Relaxed structures: CdS0.5625Te0.4375/Zn0.375Cd0.625Se0.6875Te0.3125 on ZnTe(001)

Each layer is strained to the substrate's lattice, and an alloy is one quasirandom cell.

Bulk Zn0.375Cd0.625Se0.6875Te0.3125, strained in its (001) plane (10 Cd, 11 Se, 5 Te and 6 Zn atoms), relaxed in r2SCAN+rVV10:
32
Lattice="8.6083 0 0 0 8.6083 0 0 0 12.0924" pbc="T T T"
Cd 4.307 4.273 0.626
Cd 4.396 0.025 0.739
Cd 0.004 4.418 0.7
Zn 8.519 8.559 0.824
Te 2.06 0.048 2.309
Se 6.568 0.081 2.315
Te 2.166 4.227 2.431
Te 6.447 4.238 2.426
Zn 6.616 2.034 3.849
Zn 2.022 2.096 3.944
Cd 6.501 6.583 3.937
Cd 2.126 6.485 4.045
Te 4.334 2.013 5.255
Se 8.598 2.128 5.384
Se 4.339 6.563 5.456
Se 8.585 6.461 5.566
Zn 8.605 0.023 6.777
Cd 4.304 4.321 6.837
Zn 8.588 4.273 6.779
Zn 4.307 8.543 6.845
Se 2.14 8.583 8.073
Se 6.467 8.584 8.079
Se 2.011 4.332 8.204
Se 6.583 4.33 8.206
Cd 2.173 2.104 9.631
Cd 6.418 2.112 9.617
Cd 6.5 6.506 9.731
Cd 2.09 6.519 9.752
Se 4.306 2.119 11.189
Se 4.308 6.481 11.24
Te 8.589 2.041 11.339
Se 8.583 6.633 11.375

A superlattice of the two layers (39 Cd, 15 S, 15 Se, 18 Te and 9 Zn atoms), relaxed in r2SCAN:
96
Lattice="8.6083 0 0 0 8.6083 0 0 0 36.7927" pbc="T T T"
Cd 0.126 0.086 0.786
Cd 8.571 4.188 0.907
Cd 4.365 4.26 1.035
Cd 4.18 8.584 0.968
S 2.12 4.237 2.321
S 2.094 0.036 2.399
Te 6.52 0.039 2.474
S 6.516 4.228 2.458
Cd 2.03 6.417 3.67
Cd 2.144 2.167 3.838
Cd 6.63 6.289 3.956
Cd 6.467 2.279 4.133
S 0.101 2.175 5.386
S 4.212 2.176 5.366
S 0.124 6.425 5.382
Te 4.232 6.43 5.396
Cd 0.16 4.302 6.807
Cd 0.144 8.604 6.761
Cd 4.153 0.168 6.943
Cd 4.136 4.134 6.988
S 2.092 0.058 8.452
Te 6.508 0.073 8.455
S 2.088 4.249 8.466
Te 6.505 4.244 8.46
Cd 2.141 6.452 9.771
Cd 2.013 2.164 9.958
Cd 6.42 6.468 10.131
Cd 6.626 2.158 10.329
S 0.131 2.221 11.711
Te 4.209 2.214 11.727
Te 0.096 6.415 11.699
Te 4.17 6.39 11.738
Cd 0.187 0.163 13.181
Cd 4.09 0 13.401
Cd 0.049 4.166 13.388
Cd 4.266 4.294 13.627
Te 6.51 0.052 14.782
S 2.06 0.065 14.913
S 6.538 4.25 14.871
S 2.065 4.269 14.991
Cd 6.653 6.344 16.32
Cd 1.951 6.506 16.275
Cd 2.09 2.127 16.438
Cd 6.495 2.253 16.484
S 4.291 2.154 17.777
Te 4.296 6.457 17.823
S 8.6 2.058 17.925
S 8.604 6.608 17.944
Zn 8.525 0.049 19.21
Cd 0.023 4.334 19.184
Cd 4.406 0.179 19.394
Cd 4.266 4.13 19.357
Te 2 0.107 20.84
Se 6.64 0.129 20.843
Te 2.086 4.212 21.05
Te 6.508 4.213 20.991
Zn 6.635 2.035 22.444
Cd 6.526 6.603 22.448
Zn 1.973 2.088 22.555
Cd 2.103 6.536 22.572
Te 4.324 2.014 23.81
Se 8.581 2.123 24.01
Se 4.342 6.577 23.963
Se 8.58 6.467 24.131
Zn 8.596 0.009 25.374
Cd 4.304 4.342 25.374
Zn 8.587 4.282 25.378
Zn 4.305 8.537 25.395
Se 2.146 8.578 26.648
Se 6.453 8.579 26.654
Se 2.023 4.333 26.781
Se 6.569 4.331 26.784
Cd 2.175 2.1 28.216
Cd 6.425 2.107 28.198
Cd 2.093 6.518 28.334
Cd 6.502 6.508 28.312
Se 4.313 2.108 29.772
Se 4.313 6.495 29.812
Te 8.591 2.015 29.939
Se 8.584 6.635 29.961
Cd 4.333 4.281 31.27
Cd 4.395 0.021 31.428
Cd 8.591 4.412 31.367
Zn 8.527 8.539 31.544
Te 2.084 0.018 33.041
Se 6.552 0.047 33.033
Te 2.182 4.25 33.046
Te 6.438 4.253 33.106
Zn 6.576 2.035 34.516
Zn 2.084 2.147 34.574
Cd 6.462 6.561 34.697
Cd 2.188 6.424 34.772
Se 0.014 2.162 35.938
Te 4.333 2.118 35.983
Se 0.002 6.419 36.247
Se 4.339 6.42 36.285
